Relaxed structures from a DFT study of interstitial Au at the coherent twin boundary on (111) in Si (Fd-3m)

They can include metastable forms, forms that only their symmetry keeps from distorting, and reference structures, such as a clean host or a free molecule. Many lattices were held, and may come from another functional. Learned potentials proposed many of the starting structures, and made any amorphous part.

A periodic cell with the fault and a point defect at one site (1 Au and 288 Si atoms, charge +1), relaxed in r2SCAN:
289
Lattice="11.54 -6.6626 0 0 13.3252 0 0 0 37.7229" pbc="T T T"
Si 5.76 -3.325 2.308
Si 9.612 -3.317 2.307
Si 3.861 -0.002 2.307
Si 7.693 0 2.329
Si 1.928 3.346 2.307
Si 5.779 3.337 2.308
Si 9.607 3.32 2.307
Si 0 6.652 2.308
Si 3.847 6.663 2.329
Si 7.678 6.66 2.307
Si 1.933 9.983 2.307
Si 0 0 2.365
Si 7.686 -4.437 3.068
Si 1.951 -1.127 3.094
Si 5.773 -1.113 3.115
Si 9.618 -1.106 3.115
Si 3.854 2.225 3.068
Si 7.689 2.221 3.115
Si 0 2.254 3.094
Si 5.767 5.55 3.115
Si 9.588 5.536 3.093
Si 1.922 5.557 3.115
Si 0 8.875 3.068
Si 3.851 8.883 3.115
Si 7.602 -4.39 5.409
Si 11.537 -4.262 5.443
Si 11.539 2.117 5.409
Si 3.935 2.272 5.41
Si 9.462 5.464 5.441
Si 2.077 12.123 5.443
Si 5.782 -1.103 5.474
Si 9.607 -1.105 5.473
Si 7.693 2.209 5.474
Si 1.935 5.559 5.474
Si 5.76 5.559 5.474
Si 3.846 8.873 5.473
Au 11.539 -6.663 5.94
Si 9.452 -5.454 6.298
Si 3.93 -2.266 6.33
Si 7.693 -2.207 6.27
Si 5.783 1.106 6.27
Si 9.604 1.102 6.27
Si 2.087 1.205 6.3
Si 7.613 4.396 6.33
Si 0.002 4.537 6.33
Si 3.849 4.456 6.27
Si 1.935 7.766 6.27
Si 5.756 7.767 6.27
Si 0.004 10.913 6.299
Si 9.584 -5.532 8.649
Si 7.689 -2.219 8.626
Si 1.956 1.13 8.65
Si 5.774 1.114 8.626
Si 9.618 1.106 8.626
Si 3.852 4.443 8.626
Si 1.922 7.769 8.626
Si 5.767 7.777 8.626
Si 0.001 11.066 8.649
Si 3.854 -2.224 8.669
Si 7.687 4.438 8.669
Si 0 4.45 8.669
Si 5.779 -3.336 9.435
Si 9.608 -3.316 9.438
Si 0 0 9.378
Si 3.864 0.001 9.438
Si 7.694 0.001 9.415
Si 1.933 3.346 9.438
Si 5.762 3.327 9.435
Si 9.609 3.317 9.438
Si 0.001 6.673 9.435
Si 3.847 6.663 9.415
Si 7.677 6.664 9.438
Si 1.932 9.98 9.438
Si 5.776 -3.334 11.806
Si 9.616 -3.326 11.807
Si 0 0 11.769
Si 3.853 -0.001 11.808
Si 7.694 0 11.792
Si 1.926 3.337 11.808
Si 5.766 3.329 11.805
Si 9.614 3.328 11.807
Si 0.001 6.669 11.805
Si 3.847 6.663 11.792
Si 7.688 6.662 11.807
Si 1.928 9.99 11.807
Si 9.619 -5.553 12.575
Si 3.851 -2.223 12.588
Si 7.693 -2.217 12.59
Si 1.921 1.109 12.575
Si 5.774 1.109 12.59
Si 9.614 1.108 12.589
Si 0 4.446 12.588
Si 3.848 4.446 12.59
Si 7.69 4.44 12.588
Si 1.927 7.771 12.59
Si 5.766 7.772 12.589
Si 0 11.108 12.575
Si 9.62 -5.554 14.93
Si 3.848 -2.221 14.94
Si 7.694 -2.219 14.94
Si 1.921 1.109 14.93
Si 5.772 1.11 14.94
Si 9.615 1.11 14.94
Si 0 4.443 14.94
Si 3.847 4.444 14.94
Si 7.693 4.441 14.94
Si 1.925 7.772 14.94
Si 5.769 7.772 14.94
Si 0 11.108 14.93
Si 7.695 -4.443 15.714
Si 1.923 -1.11 15.717
Si 5.77 -1.11 15.722
Si 9.617 -1.11 15.722
Si 0 2.22 15.717
Si 3.845 2.22 15.714
Si 7.694 2.221 15.722
Si 1.924 5.552 15.722
Si 5.77 5.552 15.722
Si 9.617 5.553 15.717
Si 0 8.886 15.714
Si 3.847 8.884 15.722
Si 7.695 -4.443 18.069
Si 1.923 -1.11 18.071
Si 5.77 -1.111 18.075
Si 9.617 -1.111 18.075
Si 0 2.22 18.071
Si 3.845 2.22 18.069
Si 7.693 2.221 18.075
Si 1.923 5.552 18.075
Si 5.77 5.552 18.075
Si 9.617 5.552 18.071
Si 0 8.885 18.069
Si 3.847 8.884 18.075
Si 5.771 -3.332 18.854
Si 9.617 -3.332 18.854
Si 0 0 18.854
Si 3.846 0 18.854
Si 7.693 0 18.856
Si 1.923 3.33 18.854
Si 5.768 3.33 18.854
Si 9.617 3.332 18.854
Si 0 6.664 18.854
Si 3.847 6.662 18.856
Si 7.694 6.663 18.854
Si 1.923 9.994 18.853
Si 5.771 -3.332 21.208
Si 9.616 -3.332 21.208
Si 0 0 21.208
Si 3.846 0 21.208
Si 7.693 0 21.209
Si 1.923 3.331 21.208
Si 5.769 3.33 21.208
Si 9.617 3.331 21.207
Si 0 6.663 21.208
Si 3.846 6.662 21.209
Si 7.694 6.662 21.207
Si 1.923 9.994 21.207
Si 9.616 -5.553 21.99
Si 3.847 -2.221 21.988
Si 7.693 -2.221 21.99
Si 1.923 1.11 21.99
Si 5.769 1.11 21.99
Si 9.616 1.11 21.99
Si 0 4.442 21.988
Si 3.846 4.441 21.99
Si 7.693 4.441 21.988
Si 1.923 7.773 21.99
Si 5.77 7.772 21.99
Si 0 11.104 21.99
Si 9.617 -5.552 24.343
Si 3.847 -2.221 24.342
Si 7.693 -2.221 24.343
Si 1.923 1.11 24.343
Si 5.77 1.11 24.343
Si 9.616 1.111 24.344
Si 0 4.442 24.342
Si 3.846 4.442 24.343
Si 7.693 4.442 24.342
Si 1.923 7.773 24.343
Si 5.77 7.773 24.343
Si 0 11.105 24.343
Si 7.693 -4.442 25.124
Si 1.923 -1.111 25.124
Si 5.769 -1.111 25.124
Si 9.617 -1.111 25.124
Si 0 2.221 25.124
Si 3.846 2.221 25.124
Si 7.693 2.221 25.124
Si 1.923 5.552 25.124
Si 5.77 5.552 25.124
Si 9.616 5.552 25.124
Si 0 8.884 25.124
Si 3.846 8.884 25.124
Si 7.694 -4.441 27.476
Si 1.924 -1.11 27.475
Si 5.77 -1.11 27.476
Si 9.617 -1.11 27.476
Si 0 2.222 27.475
Si 3.846 2.221 27.476
Si 7.693 2.222 27.476
Si 1.923 5.553 27.476
Si 5.77 5.552 27.476
Si 9.616 5.553 27.475
Si 0 8.884 27.476
Si 3.847 8.884 27.476
Si 5.771 -3.331 28.261
Si 9.617 -3.331 28.261
Si 0 0 28.259
Si 3.846 0 28.261
Si 7.693 0 28.259
Si 1.923 3.331 28.261
Si 5.769 3.331 28.261
Si 9.617 3.332 28.261
Si 0 6.664 28.261
Si 3.847 6.663 28.259
Si 7.693 6.663 28.261
Si 1.923 9.994 28.261
Si 5.771 -3.331 30.634
Si 9.617 -3.331 30.633
Si 0 0.001 30.631
Si 3.846 0.001 30.633
Si 7.693 0.001 30.631
Si 1.923 3.331 30.633
Si 5.769 3.331 30.634
Si 9.617 3.333 30.633
Si 0 6.665 30.634
Si 3.847 6.663 30.631
Si 7.694 6.663 30.633
Si 1.923 9.995 30.633
Si 7.695 -4.442 31.421
Si 1.922 -1.109 31.418
Si 5.77 -1.109 31.416
Si 9.616 -1.11 31.416
Si 0 2.22 31.418
Si 3.846 2.221 31.421
Si 7.694 2.221 31.416
Si 1.924 5.553 31.416
Si 5.77 5.553 31.416
Si 9.618 5.554 31.418
Si 0 8.886 31.421
Si 3.846 8.884 31.416
Si 7.695 -4.442 33.774
Si 1.921 -1.109 33.769
Si 5.77 -1.109 33.766
Si 9.616 -1.11 33.766
Si 0 2.219 33.769
Si 3.845 2.221 33.774
Si 7.694 2.221 33.766
Si 1.924 5.552 33.766
Si 5.77 5.554 33.766
Si 9.618 5.554 33.769
Si 0 8.886 33.774
Si 3.846 8.884 33.766
Si 3.846 -2.219 34.544
Si 7.692 -2.218 34.549
Si 5.772 1.111 34.549
Si 9.616 1.109 34.549
Si 0 4.441 34.544
Si 3.848 4.444 34.549
Si 7.694 4.443 34.544
Si 1.924 7.772 34.549
Si 5.768 7.774 34.549
Si 9.62 -5.553 34.557
Si 1.921 1.11 34.558
Si 0 11.108 34.557
Si 9.619 -5.553 36.914
Si 3.845 -2.219 36.895
Si 7.69 -2.217 36.902
Si 1.921 1.109 36.915
Si 5.774 1.112 36.902
Si 9.616 1.106 36.902
Si 0 4.44 36.895
Si 3.85 4.446 36.902
Si 7.695 4.443 36.895
Si 1.924 7.769 36.902
Si 5.765 7.775 36.902
Si 0 11.108 36.914
Si 5.765 -3.327 37.679
Si 9.614 -3.326 37.679
Si 0 0.001 37.718
Si 3.852 0.001 37.679
Si 7.693 0.001 37.695
Si 1.926 3.336 37.679
Si 5.775 3.335 37.679
Si 9.614 3.328 37.679
Si 0 6.657 37.679
Si 3.847 6.663 37.695
Si 7.688 6.663 37.679
Si 1.926 9.99 37.679
